Relaxed crystal structures

KCaLaF6 (P-6), relaxed in r2SCAN:
{"group": "P-6", "cell": {"a": 6.304, "c": 3.733}, "sites": [["K", "1a", 0, 0, 0], ["Ca", "1c", "1/3", "2/3", 0], ["La", "1f", "2/3", "1/3", 0.5], ["F", "3j", 0.4256, 0.0746, 0], ["F", "3k", 0.0834, 0.7038, 0.5]]}

CaThF6 (Pmma), relaxed in PBEsol:
{"group": "Pmma", "cell": {"a": 7.077, "b": 4.006, "c": 6.997}, "sites": [["Th", "2e", 0.25, 0, 0.3256], ["Ca", "2f", 0.25, 0.5, 0.8366], ["F", "2e", 0.25, 0, -0.0002], ["F", "2f", 0.25, 0.5, 0.5035], ["F", "4i", 0.576, 0, 0.3423], ["F", "4j", 0.5795, 0.5, 0.8195]]}

CaMnF4 (I41/amd), relaxed in r2SCAN:
{"group": "I4_1/amd", "origin": 1, "cell": {"a": 5.306, "c": 10.576}, "sites": [["Mn", "4a", 0, 0, 0], ["Ca", "4b", 0, 0, 0.5], ["F", "16f", 0.2395, 0.25, 0.125]]}

Ca2LaF7 (Imm2), relaxed in r2SCAN:
{"group": "Imm2", "cell": {"a": 3.895, "b": 5.754, "c": 11.782}, "sites": [["Ca", "2a", 0, 0, 0], ["Ca", "2a", 0, 0, 0.3532], ["La", "2a", 0, 0, 0.6574], ["F", "2b", 0, 0.5, 0.0196], ["F", "4d", 0, 0.2829, 0.5023], ["F", "4d", 0, 0.227, 0.185], ["F", "4d", 0, 0.2383, 0.8329]]}

BaCa2F6 (C2/c), relaxed in r2SCAN:
{"group": "C2/c", "cell": {"a": 6.96, "b": 12.132, "c": 6.959, "beta": 108.76}, "sites": [["Ba", "4e", 0, 0.0846, 0.25], ["Ca", "4e", 0, 0.415, 0.25], ["Ca", "4e", 0, 0.7445, 0.25], ["F", "8f", 0.1459, 0.0971, 0.644], ["F", "8f", 0.1024, 0.4172, 0.6175], ["F", "8f", 0.1268, 0.743, 0.6126]]}

CaMn2F6 (C2/c), relaxed in r2SCAN:
{"group": "C2/c", "cell": {"a": 6.416, "b": 11.185, "c": 6.437, "beta": 109.58}, "sites": [["Ca", "4e", 0, 0.0844, 0.25], ["Mn", "4e", 0, 0.4162, 0.25], ["Mn", "4e", 0, 0.7477, 0.25], ["F", "8f", 0.1337, 0.0868, 0.6323], ["F", "8f", 0.1148, 0.4158, 0.6212], ["F", "8f", 0.1269, 0.7481, 0.6214]]}

CaMn2F6 (C2/m), relaxed in r2SCAN:
{"group": "C2/m", "cell": {"a": 6.436, "b": 11.153, "c": 6.43, "beta": 109.49}, "sites": [["Mn", "2a", 0, 0, 0], ["Ca", "4g", 0, 0.3333, 0], ["Mn", "2d", 0, 0.5, 0.5], ["Mn", "4h", 0, 0.1644, 0.5], ["F", "4i", 0.125, 0, 0.3783], ["F", "8j", 0.1288, 0.334, 0.3844], ["F", "4i", 0.3681, 0, 0.1321], ["F", "8j", 0.882, 0.1625, 0.1325]]}
